Relaxed structures from a DFT study of these cases:
- Sn on Ga's site with added H near the interface of amorphous Al2O3 on amorphous InGa3Zn2O8
- Sn on Ga's site near the interface of amorphous Al2O3 on amorphous InGa3Zn2O8

They can include metastable forms and reference structures, such as a clean host or a free molecule. Learned potentials proposed many of the starting structures, and made any amorphous part.

A periodic cell (Al52Ga29HIn10O158SnZn20, charge +2), relaxed in r2SCAN:
271
Lattice="11 0 0 0 11 0 0 0 25.3497" pbc="T T T"
Ga 8.361 3.796 0.213
O 7.845 9.342 0.257
O 0.3 9.881 0.301
In 2.515 3.846 0.438
Zn 7.254 0.222 0.513
Zn 3.645 0.616 0.645
O 5.644 7.16 0.802
Ga 5.551 5.183 0.931
Ga 9.588 9.068 0.927
Ga 3.431 7.287 1.004
O 8.965 5.363 1.125
O 5.83 3.109 1.211
O 3.698 5.417 1.165
In 10.979 6.135 1.164
O 1.518 7.678 1.191
O 8.967 2.728 1.637
O 3.039 2.223 1.661
Zn 10.897 2.84 1.665
O 3.332 10.07 1.739
O 0.416 0.974 1.765
Zn 1.492 9.629 1.885
O 6.254 0.242 2.174
O 9.043 10.419 2.24
O 0.821 4.415 2.255
O 9.882 7.705 2.283
Ga 6.025 1.983 2.606
Zn 8.334 6.331 2.707
O 6.032 5.4 2.771
O 3.944 7.767 2.792
Ga 10.378 0.299 3.114
Zn 8.571 3.584 3.244
O 7.296 7.894 3.152
Ga 5.648 7.184 3.255
Ga 2.806 1.894 3.422
In 7.325 9.921 3.428
Ga 3.887 9.805 3.457
O 0.439 9.741 3.604
Zn 4.762 4.461 3.818
O 1.016 6.655 3.849
O 4.639 2.427 3.853
Ga 10.758 7.983 3.882
O 7.244 2.271 4.005
Ga 1.29 4.762 3.998
O 2.865 0.254 4.169
O 8.736 5.135 4.25
Zn 2.841 7.065 4.33
O 10.014 1.614 4.377
O 5.458 9.726 4.41
O 1.721 2.867 4.511
O 3.132 5.117 4.658
O 5.245 7.107 5.142
O 3.012 8.825 5.086
O 8.435 10.531 5.141
Zn 1.627 10.21 5.16
Ga 8.319 1.397 5.275
Ga 5.513 2.368 5.534
O 5.912 4.176 5.537
O 10.056 7.835 5.546
Zn 10.76 2.845 5.728
O 0.534 4.638 5.744
Ga 4.717 8.739 5.924
In 7.821 4.921 6.111
O 6.705 1.232 6.38
In 2.448 3.797 6.434
Zn 4.834 5.721 6.358
O 8.823 2.828 6.487
Zn 10.766 6.225 6.526
O 4.017 2.349 6.657
In 9.143 9.303 6.652
O 0.522 10.121 6.708
O 4.667 10.299 7.037
O 7.14 8.842 7.325
O 0.937 2.48 7.423
O 9.153 5.721 7.412
O 1.318 6.921 7.506
Zn 1.2 0.581 7.704
O 3.652 4.966 7.72
O 6.338 5.657 7.682
O 4.229 7.88 7.728
Sn 6.529 10.689 7.708
Ga 0.809 8.601 7.853
O 8.544 0.156 8.211
Ga 4.218 1.732 8.348
In 8.121 2.37 8.442
O 10.059 8.781 8.465
Ga 3.712 9.584 8.541
O 2.941 0.502 8.677
Zn 2.876 6.577 8.689
In 6.17 7.465 8.763
O 5.865 1.103 8.913
Ga 5.287 4.607 8.928
O 1.973 9.247 9.075
Ga 0.362 2.848 9.177
Zn 9.057 5.367 9.264
O 9.674 3.463 9.46
O 6.822 3.634 9.463
O 5.398 9.443 9.528
O 0.136 0.914 9.588
O 4.283 3.073 9.651
O 1.593 4.047 9.826
Ga 9.442 0.1 9.939
O 4.867 6.12 9.938
O 7.873 7.093 9.925
Ga 9.48 8.005 10.02
O 10.344 6.446 10.333
Zn 1.866 10.998 10.291
O 8.231 1.391 10.528
H 5.356 9.682 10.464
Zn 6.139 2.119 10.595
O 2.414 6.931 10.76
Ga 2.947 3.317 10.888
O 9.663 9.595 11.02
In 0.866 5.501 11.287
O 3.116 9.888 11.301
O 2.298 1.68 11.419
In 9.225 2.786 11.736
Ga 4.223 6.438 11.698
Zn 7.647 6.364 11.8
Ga 2.25 8.436 11.974
O 5.213 1.45 12.13
O 0.038 3.676 12.087
O 3.488 4.644 12.053
O 8.188 4.579 12.161
O 5.91 7.144 12.244
Zn 3.7 0.308 12.494
O 10.261 1.102 12.777
Ga 1.046 1.488 12.827
O 8.386 7.952 12.908
O 0.603 8.39 12.947
Ga 9.799 9.153 12.896
O 3.437 7.539 13.081
O 0.776 5.719 13.36
O 2.004 0.031 13.491
Ga 6.62 8.368 13.501
Ga 6.204 1.987 13.554
O 8.051 2.205 13.645
O 6.027 3.812 13.735
Zn 4.126 4.193 13.788
O 6.449 10.168 13.766
Al 0.226 4.134 13.901
Al 7.862 4.196 13.864
O 1.405 2.787 14.01
Al 0.76 7.166 14.305
O 9.716 10.091 14.46
Ga 9.43 1.007 14.589
O 9.568 4.102 14.581
O 7.522 5.713 14.786
Al 3.76 7.572 14.898
O 4.207 5.767 15.031
O 5.783 7.678 15.081
O 3.436 9.373 15.142
O 5.519 1.443 15.199
Al 2.072 10.518 15.162
O 10.342 7.369 15.294
Al 6.459 10.904 15.347
O 2.103 6.91 15.366
O 3.318 3.49 15.522
Al 5.895 5.85 15.624
Al 8.798 6.574 15.744
O 10.569 1.963 15.848
Al 1.538 2.558 15.807
O 0.864 4.342 15.804
O 8.063 0.434 15.905
Al 2.551 5.202 15.864
O 2.356 1.004 16.045
Al 9.988 9.068 15.986
O 0.733 9.703 16.031
O 8.307 8.294 16.107
Al 4.806 2.786 16.228
Al 9.856 3.619 16.372
O 5.856 4.201 16.503
O 5.787 9.85 16.553
Al 6.646 8.269 16.756
Al 4.125 9.41 16.795
O 8.158 2.931 16.939
O 9.056 5.243 16.923
O 4.12 7.687 17.028
O 6.756 6.436 17.175
Al 7.385 4.483 17.369
Al 8.037 1.27 17.478
O 2.657 5.333 17.611
O 4.374 2.023 17.708
O 2.963 10.255 17.678
O 1.628 2.623 17.756
Al 1.217 9.67 17.772
Al 2.762 1.082 17.931
O 10.277 9.172 18.079
O 10.412 3.521 18.178
Al 2.942 7.007 18.155
O 1.492 8.007 18.246
O 6.614 0.675 18.337
Al 1.301 4.375 18.376
O 9.447 0.867 18.47
Al 0.008 1.854 18.531
O 6.942 8.587 18.485
O 0.985 0.264 18.572
O 0.23 5.772 18.595
Al 9.567 5.107 18.948
Al 7.352 6.885 18.944
Al 10.855 7.479 18.963
O 7.611 4.834 19.087
O 9.1 6.918 19.08
Al 5.22 1.609 19.236
Al 9.548 10.296 19.333
Al 6.473 10.118 19.392
O 4.818 9.394 19.649
O 3.475 0.984 19.694
O 3.561 6.822 19.778
O 6.064 2.958 20.139
O 2.003 4.265 20.079
O 6.071 6.487 20.115
O 0.566 1.934 20.241
O 8.061 10.122 20.227
Al 1.085 0.183 20.467
Al 6.253 4.741 20.533
O 5.812 0.504 20.636
Al 5.003 7.871 20.637
O 2.199 9.763 20.591
O 9.887 4.731 20.664
O 0.281 7.525 20.688
Al 3.865 10.505 20.668
Al 3.049 5.522 20.835
O 10.541 10.347 20.759
Al 1.415 3.045 21.245
O 4.476 4.637 21.422
Al 6.679 1.859 21.476
Al 0.139 5.847 21.534
Al 1.828 8.166 21.533
O 6.326 8.645 21.638
O 1.891 6.263 21.934
O 3.69 8.191 21.896
Al 7.727 9.584 21.885
O 8.362 2.348 21.958
O 7.295 4.883 22.038
Al 8.991 4.219 22.139
O 1.104 0.429 22.266
O 2.785 2.463 22.264
O 0.492 3.975 22.383
O 4.012 10.931 22.481
Al 10.732 10.182 22.578
Al 4.227 3.405 22.675
O 9.207 9.047 22.709
O 5.718 2.461 22.848
O 9.874 6.018 22.777
O 7.231 0.089 22.872
Al 2.58 0.83 23.036
O 0.929 8.848 23.041
Al 8.572 1.371 23.453
Al 6.672 5.745 23.457
O 5.103 6.384 23.518
Al 9.33 7.465 23.539
Al 4.292 7.896 23.494
Al 5.491 10.754 23.468
O 10.058 0.464 23.88
O 9.342 3.722 23.938
Al 0.106 3.94 24.058
O 7.671 7.09 24.06
O 5.459 9.122 24.173
O 4.118 3.443 24.447
O 2.188 0.533 24.695
O 2.969 7.999 24.654
Al 5.784 2.586 24.751
O 6.693 4.536 24.827
Al 1.142 8.38 24.774
O 5.279 0.795 24.906
O 7.607 1.925 24.851
O 1.008 5.142 24.96
O 10.349 7.7 24.978
O 0.577 2.574 25.088
Al 6.645 8.15 25.077
Al 0.474 0.726 25.224

A periodic cell (Al52Ga29HIn10O158SnZn20, charge +1, net moment 1 μB), relaxed in r2SCAN:
271
Lattice="11 0 0 0 11 0 0 0 25.3497" pbc="T T T"
Ga 8.367 3.821 0.209
O 7.88 9.343 0.226
O 0.3 9.876 0.286
In 2.519 3.858 0.437
Zn 7.549 0.284 0.667
Zn 3.632 0.616 0.656
O 5.63 7.168 0.76
Ga 5.55 5.192 0.93
Ga 9.605 9.048 0.905
Ga 3.452 7.303 0.997
O 8.98 5.376 1.122
O 5.821 3.125 1.206
O 3.698 5.429 1.162
In 10.996 6.142 1.182
O 1.529 7.687 1.18
O 8.974 2.727 1.605
O 3.02 2.228 1.657
Zn 10.909 2.835 1.659
O 3.322 10.056 1.73
O 0.406 0.963 1.755
Zn 1.475 9.641 1.888
O 6.276 0.251 2.145
O 0.827 4.409 2.248
O 9.012 10.486 2.157
O 9.876 7.726 2.279
Ga 6.013 1.986 2.593
Zn 8.325 6.323 2.708
O 6.026 5.42 2.769
O 3.95 7.766 2.792
Ga 10.348 0.314 3.113
O 7.289 7.904 3.12
Zn 8.62 3.55 3.253
Ga 5.646 7.192 3.293
Ga 2.795 1.901 3.423
In 7.309 9.926 3.43
Ga 3.871 9.794 3.452
O 0.403 9.754 3.596
O 4.628 2.424 3.84
Zn 4.761 4.461 3.817
O 1.001 6.657 3.809
Ga 10.742 7.985 3.892
O 7.246 2.287 3.967
Ga 1.281 4.759 3.998
O 2.847 0.25 4.148
O 8.736 5.13 4.235
O 9.987 1.692 4.313
Zn 2.823 7.064 4.319
O 5.445 9.714 4.399
O 1.712 2.872 4.511
O 3.123 5.125 4.647
O 2.998 8.824 5.075
O 8.531 10.541 5.05
Ga 8.303 1.4 5.246
O 5.242 7.109 5.159
Zn 1.613 10.217 5.157
Ga 5.488 2.354 5.531
O 5.898 4.165 5.528
O 10.046 7.832 5.554
Zn 10.737 2.853 5.743
O 0.519 4.65 5.737
Ga 4.703 8.743 5.933
In 7.82 4.904 6.103
O 6.673 1.153 6.277
In 2.43 3.81 6.443
Zn 4.831 5.705 6.36
O 8.792 2.817 6.474
O 3.991 2.348 6.648
Zn 10.751 6.226 6.552
In 9.139 9.331 6.645
O 0.516 10.124 6.707
O 4.64 10.31 7.032
O 7.118 8.843 7.27
O 0.92 2.487 7.42
O 9.146 5.691 7.424
O 1.318 6.922 7.506
Zn 1.196 0.586 7.712
O 3.649 4.968 7.727
O 6.335 5.654 7.679
O 4.221 7.893 7.736
Sn 6.514 10.691 7.702
Ga 0.803 8.602 7.853
O 8.539 0.148 8.191
Ga 4.207 1.753 8.346
In 8.113 2.381 8.456
O 10.052 8.77 8.462
Ga 3.7 9.6 8.545
O 2.942 0.515 8.697
Zn 2.876 6.582 8.692
In 6.172 7.478 8.738
O 5.893 1.172 8.86
Ga 5.298 4.621 8.946
O 1.964 9.251 9.078
Ga 0.355 2.845 9.181
Zn 9.004 5.351 9.279
O 9.67 3.46 9.488
O 6.843 3.679 9.512
O 5.412 9.486 9.509
O 0.136 0.911 9.599
O 4.291 3.083 9.662
O 1.59 4.047 9.833
Ga 9.433 0.086 9.927
O 4.858 6.145 9.936
O 7.854 7.104 9.931
Ga 9.475 7.999 10.018
Zn 1.845 10.992 10.299
O 10.311 6.427 10.351
H 5.396 9.742 10.442
O 8.218 1.374 10.537
Zn 6.143 2.13 10.597
O 2.402 6.929 10.771
Ga 2.947 3.322 10.892
O 9.663 9.584 11.029
In 0.85 5.497 11.284
O 3.111 9.887 11.303
O 2.308 1.683 11.436
In 9.22 2.779 11.727
Ga 4.221 6.441 11.7
Zn 7.65 6.356 11.798
Ga 2.244 8.435 11.975
O 5.221 1.437 12.132
O 0.037 3.665 12.101
O 3.497 4.647 12.059
O 8.195 4.576 12.182
O 5.912 7.125 12.268
Zn 3.692 0.314 12.484
O 10.258 1.103 12.798
Ga 1.044 1.491 12.829
O 8.391 7.935 12.933
Ga 9.797 9.147 12.895
O 0.605 8.387 12.964
O 3.437 7.543 13.087
O 0.779 5.711 13.368
O 2.001 0.031 13.498
Ga 6.626 8.356 13.509
Ga 6.208 1.976 13.556
O 8.053 2.203 13.666
O 6.027 3.8 13.757
Zn 4.13 4.189 13.789
O 6.459 10.156 13.779
Al 0.225 4.127 13.902
Al 7.865 4.183 13.877
O 1.402 2.781 14.024
Al 0.764 7.159 14.31
O 9.714 10.082 14.467
Ga 9.435 1.001 14.595
O 9.573 4.102 14.598
O 7.523 5.697 14.806
Al 3.762 7.567 14.898
O 4.209 5.761 15.039
O 5.786 7.67 15.093
O 5.525 1.434 15.207
O 3.437 9.367 15.153
Al 2.073 10.513 15.164
O 10.351 7.359 15.307
O 2.107 6.904 15.374
Al 6.465 10.897 15.355
O 3.321 3.484 15.528
Al 5.895 5.842 15.634
Al 8.806 6.564 15.747
Al 1.539 2.552 15.815
O 0.868 4.336 15.823
O 8.069 0.425 15.916
O 10.572 1.956 15.867
Al 2.555 5.195 15.869
Al 9.99 9.06 15.985
O 0.734 9.699 16.037
O 2.357 0.997 16.053
O 8.312 8.281 16.117
Al 4.811 2.779 16.229
Al 9.862 3.616 16.381
O 5.854 4.195 16.519
O 5.79 9.843 16.561
Al 6.649 8.261 16.761
Al 4.128 9.404 16.802
O 8.162 2.928 16.947
O 9.06 5.24 16.936
O 4.124 7.683 17.038
O 6.755 6.428 17.187
Al 7.388 4.48 17.374
Al 8.041 1.267 17.483
O 2.661 5.328 17.617
O 4.377 2.014 17.71
O 2.965 10.249 17.685
O 1.633 2.618 17.764
Al 1.219 9.666 17.776
Al 2.765 1.076 17.936
O 10.28 9.168 18.089
O 10.418 3.518 18.186
Al 2.942 7.003 18.157
O 1.492 8.002 18.247
O 6.619 0.669 18.34
Al 1.3 4.371 18.375
O 9.451 0.867 18.477
Al 0.013 1.85 18.533
O 6.949 8.581 18.49
O 0.986 0.261 18.575
O 0.231 5.771 18.596
Al 9.569 5.103 18.953
Al 7.353 6.879 18.951
Al 10.855 7.476 18.967
O 7.617 4.825 19.093
O 9.102 6.912 19.092
Al 5.222 1.601 19.237
Al 9.553 10.296 19.337
Al 6.475 10.109 19.397
O 4.817 9.387 19.642
O 3.474 0.978 19.698
O 3.557 6.821 19.781
O 6.069 2.945 20.14
O 2 4.264 20.081
O 6.062 6.472 20.104
O 0.57 1.932 20.244
O 8.065 10.13 20.231
Al 1.093 0.182 20.47
Al 6.252 4.729 20.532
O 5.806 0.494 20.632
Al 5.005 7.863 20.63
O 2.202 9.761 20.59
O 9.893 4.721 20.666
O 0.287 7.52 20.689
Al 3.874 10.499 20.675
Al 3.051 5.518 20.835
O 10.547 10.346 20.761
Al 1.421 3.041 21.25
O 4.476 4.625 21.408
Al 6.676 1.843 21.483
Al 0.146 5.84 21.537
Al 1.835 8.165 21.531
O 6.345 8.624 21.609
O 1.899 6.263 21.937
O 3.696 8.2 21.888
Al 7.723 9.585 21.886
O 8.361 2.346 21.957
O 7.296 4.884 22.034
Al 8.986 4.218 22.137
O 1.111 0.428 22.268
O 2.792 2.46 22.268
O 0.505 3.98 22.385
O 4.019 10.928 22.483
Al 10.736 10.182 22.579
Al 4.233 3.408 22.677
O 9.208 9.05 22.706
O 5.725 2.47 22.849
O 9.872 6.019 22.769
O 7.219 0.099 22.857
Al 2.589 0.825 23.042
O 0.933 8.847 23.035
Al 8.56 1.364 23.448
Al 6.674 5.751 23.453
O 5.101 6.381 23.472
Al 9.332 7.466 23.535
Al 4.305 7.9 23.485
Al 5.488 10.78 23.508
O 10.05 0.462 23.877
O 9.342 3.728 23.931
Al 0.107 3.942 24.06
O 7.672 7.097 24.053
O 5.472 9.128 24.155
O 4.122 3.475 24.442
O 2.979 8.002 24.641
O 2.179 0.524 24.694
Al 5.771 2.573 24.762
O 6.703 4.55 24.827
Al 1.155 8.378 24.768
O 5.207 0.837 24.892
O 7.607 1.907 24.857
O 1.006 5.144 24.961
O 10.365 7.687 24.966
O 0.575 2.571 25.078
Al 6.658 8.172 25.074
Al 0.472 0.725 25.221

A periodic cell (Al52Ga29HIn10O158SnZn20, charge +1, net moment 1 μB), relaxed in r2SCAN:
271
Lattice="11 0 0 0 11 0 0 0 25.3497" pbc="T T T"
Ga 8.377 3.812 0.196
O 7.881 9.354 0.231
O 0.279 9.888 0.246
In 2.531 3.888 0.432
Zn 7.629 0.338 0.663
Zn 3.626 0.661 0.659
Ga 5.571 5.196 0.94
O 5.815 7.164 0.928
Ga 9.606 9.049 0.888
O 3.71 5.476 1.13
Ga 3.281 7.299 1.057
O 5.78 3.144 1.194
O 8.928 5.361 1.176
In 10.929 6.124 1.164
O 1.432 7.701 1.195
O 9.031 2.713 1.561
O 2.99 2.27 1.671
Zn 10.967 2.832 1.689
O 3.292 10.099 1.72
O 0.415 0.942 1.766
Zn 1.44 9.753 1.861
O 6.293 0.31 2.075
O 9.033 10.518 2.101
O 0.793 4.453 2.302
O 9.85 7.723 2.269
Ga 6.003 2.023 2.595
O 6.003 5.385 2.8
Zn 8.324 6.355 2.788
O 3.898 7.803 2.774
Ga 10.33 0.315 3.146
Ga 5.624 7.199 3.117
Zn 8.651 3.602 3.177
O 7.281 7.899 3.297
In 7.304 9.943 3.309
Ga 2.769 1.943 3.439
Ga 3.806 9.82 3.45
O 0.396 9.749 3.561
O 4.612 2.427 3.862
O 7.281 2.377 3.876
Zn 4.755 4.475 3.873
O 1.085 6.713 3.893
Ga 10.776 7.981 3.856
O 2.793 0.284 4.137
Ga 1.294 4.81 4.051
O 9.989 1.72 4.319
O 8.724 5.113 4.266
O 5.446 9.818 4.278
Zn 2.914 7.108 4.467
O 1.699 2.895 4.554
O 3.117 5.112 4.671
O 8.535 10.571 4.904
O 5.08 7.115 5.107
O 3.071 8.921 5.146
Ga 8.255 1.44 5.167
Zn 1.597 10.244 5.173
O 9.887 7.691 5.407
Ga 5.388 2.346 5.582
O 5.839 4.149 5.615
Zn 10.645 2.915 5.767
O 0.49 4.661 5.786
Ga 4.952 8.856 5.811
O 6.611 1.094 6.079
In 7.762 4.897 6.114
Zn 4.697 5.713 6.379
In 8.949 9.177 6.43
O 0.155 10.074 6.393
O 8.714 2.826 6.464
In 2.366 3.744 6.513
Zn 10.689 6.248 6.557
O 3.963 2.305 6.782
O 6.788 8.664 6.912
O 4.708 10.306 7.047
O 9.072 5.722 7.439
O 0.827 2.389 7.477
O 1.226 7.082 7.462
Sn 6.643 10.667 7.588
Zn 0.216 0.523 7.673
O 3.421 5.096 7.679
O 6.181 5.783 7.674
Ga 0.681 8.753 7.68
O 9.239 0.458 8.27
O 4.022 8.079 8.339
O 9.914 8.706 8.301
Ga 4.464 1.854 8.474
In 8.193 2.357 8.521
Ga 3.571 9.834 8.466
O 1.719 10.022 8.49
O 6.262 1.365 8.713
Zn 2.695 6.597 8.738
In 6.019 7.577 8.747
Ga 5.546 4.703 9.109
Zn 8.826 5.185 9.246
O 3.743 0.462 9.34
Ga 0.448 2.84 9.267
O 7.232 4.019 9.357
O 4.45 3.276 9.638
O 9.752 3.385 9.582
O 6.333 9.875 9.67
O 0.285 1.048 9.92
O 1.641 4.091 9.861
Ga 9.414 8.023 9.901
O 7.641 7.604 10.037
Ga 9.628 0.157 10.108
O 4.941 6.159 10.082
H 6.994 9.264 10.075
Zn 1.982 0.178 10.243
O 9.902 6.345 10.456
Zn 6.314 0.625 10.645
O 1.936 6.978 10.588
O 8.224 1.224 10.674
Ga 3.082 3.435 10.868
O 9.837 9.542 10.995
In 0.627 5.475 11.238
O 2.924 9.778 11.175
O 2.459 1.816 11.491
In 9.179 2.771 11.752
Zn 7.907 6.412 11.759
Ga 4.529 6.361 11.868
Ga 2.178 8.298 11.878
O 5.276 1.139 12.131
O 0.03 3.622 12.113
O 3.581 4.706 12.099
O 8.216 4.575 12.212
Zn 3.646 0.164 12.393
O 6.14 6.986 12.458
O 10.289 1.099 12.786
Ga 1.077 1.567 12.761
O 3.511 7.515 12.949
Ga 9.908 9.17 12.884
O 8.544 7.928 12.976
O 0.655 8.387 13.026
O 0.664 5.724 13.336
O 1.984 0.059 13.44
Ga 6.204 1.923 13.479
Ga 6.797 8.318 13.596
O 8.051 2.175 13.663
O 6.013 3.738 13.715
Zn 4.118 4.123 13.814
O 6.603 10.114 13.799
Al 0.211 4.127 13.916
Al 7.844 4.167 13.886
O 1.402 2.799 14.032
Al 0.731 7.137 14.327
O 9.746 10.086 14.466
Ga 9.464 0.994 14.587
O 9.561 4.074 14.618
O 7.523 5.674 14.835
Al 3.78 7.556 14.799
O 4.233 5.755 15.004
O 5.791 7.673 15.109
O 3.428 9.349 15.079
Al 2.057 10.514 15.096
O 5.557 1.417 15.175
O 2.141 6.883 15.29
Al 6.515 10.896 15.349
O 10.367 7.343 15.385
O 3.339 3.473 15.537
Al 5.896 5.85 15.649
Al 1.542 2.545 15.811
O 0.888 4.351 15.822
Al 8.805 6.555 15.773
O 8.11 0.418 15.935
O 10.586 1.953 15.881
Al 2.579 5.195 15.859
O 2.357 0.98 16.025
Al 9.991 9.063 15.993
O 0.749 9.694 16.017
O 8.292 8.282 16.089
Al 4.844 2.754 16.204
Al 9.853 3.6 16.393
O 5.859 4.191 16.513
O 5.789 9.856 16.542
Al 4.124 9.401 16.727
Al 6.632 8.266 16.764
O 8.161 2.924 16.968
O 9.062 5.229 16.958
O 4.139 7.692 17.036
O 6.759 6.43 17.2
Al 7.384 4.478 17.385
Al 8.061 1.262 17.493
O 2.674 5.346 17.606
O 4.395 1.995 17.684
Al 1.242 9.668 17.746
O 2.993 10.238 17.66
O 1.653 2.612 17.751
Al 2.782 1.062 17.909
O 10.276 9.171 18.067
O 10.436 3.512 18.185
Al 2.961 7.02 18.156
O 1.498 8.005 18.227
O 6.632 0.673 18.342
Al 1.312 4.374 18.356
O 9.466 0.863 18.492
Al 0.033 1.842 18.524
O 6.96 8.595 18.483
O 1.01 0.252 18.561
O 0.24 5.77 18.593
Al 9.576 5.104 18.945
Al 10.866 7.478 18.95
Al 7.359 6.891 18.952
O 7.614 4.832 19.104
O 9.109 6.917 19.084
Al 5.225 1.609 19.224
Al 9.554 10.285 19.337
Al 6.484 10.122 19.386
O 3.486 0.978 19.68
O 4.846 9.389 19.686
O 3.553 6.841 19.789
O 6.044 2.97 20.13
O 2.014 4.265 20.068
O 6.067 6.493 20.109
O 0.591 1.923 20.234
O 8.063 10.119 20.24
Al 1.112 0.173 20.46
Al 6.252 4.75 20.531
O 5.813 0.515 20.631
O 2.231 9.757 20.596
O 9.896 4.719 20.659
O 0.299 7.525 20.672
Al 5.012 7.871 20.667
O 10.564 10.339 20.749
Al 3.894 10.52 20.677
Al 3.046 5.53 20.831
Al 1.43 3.042 21.238
O 4.479 4.67 21.434
Al 6.659 1.876 21.473
Al 0.146 5.846 21.519
Al 1.844 8.163 21.531
O 6.345 8.603 21.678
O 1.89 6.26 21.936
O 3.7 8.161 21.931
Al 7.715 9.587 21.9
O 8.346 2.359 21.95
O 7.288 4.905 22.037
Al 8.982 4.241 22.134
O 2.804 2.456 22.25
O 1.123 0.423 22.261
O 0.52 3.979 22.38
O 4.029 10.918 22.488
Al 10.742 10.188 22.568
Al 4.225 3.425 22.672
O 9.868 6.032 22.742
O 9.213 9.063 22.7
O 5.723 2.503 22.842
O 7.211 0.091 22.876
Al 2.599 0.825 23.041
O 0.93 8.844 23.027
Al 8.543 1.361 23.428
Al 6.673 5.756 23.472
Al 9.327 7.474 23.512
Al 4.287 7.903 23.543
Al 5.485 10.765 23.536
O 5.11 6.399 23.63
O 10.046 0.483 23.856
O 9.351 3.76 23.921
O 7.68 7.102 24.049
Al 0.116 3.937 24.052
O 5.452 9.124 24.223
O 4.107 3.496 24.432
O 2.172 0.54 24.692
O 2.945 8.006 24.684
O 7.605 1.931 24.837
Al 5.763 2.594 24.752
O 6.713 4.541 24.825
Al 1.119 8.385 24.764
O 5.176 0.871 24.869
O 0.995 5.147 24.971
O 10.346 7.681 24.951
O 0.577 2.58 25.085
Al 6.674 8.161 25.098
Al 0.462 0.742 25.208
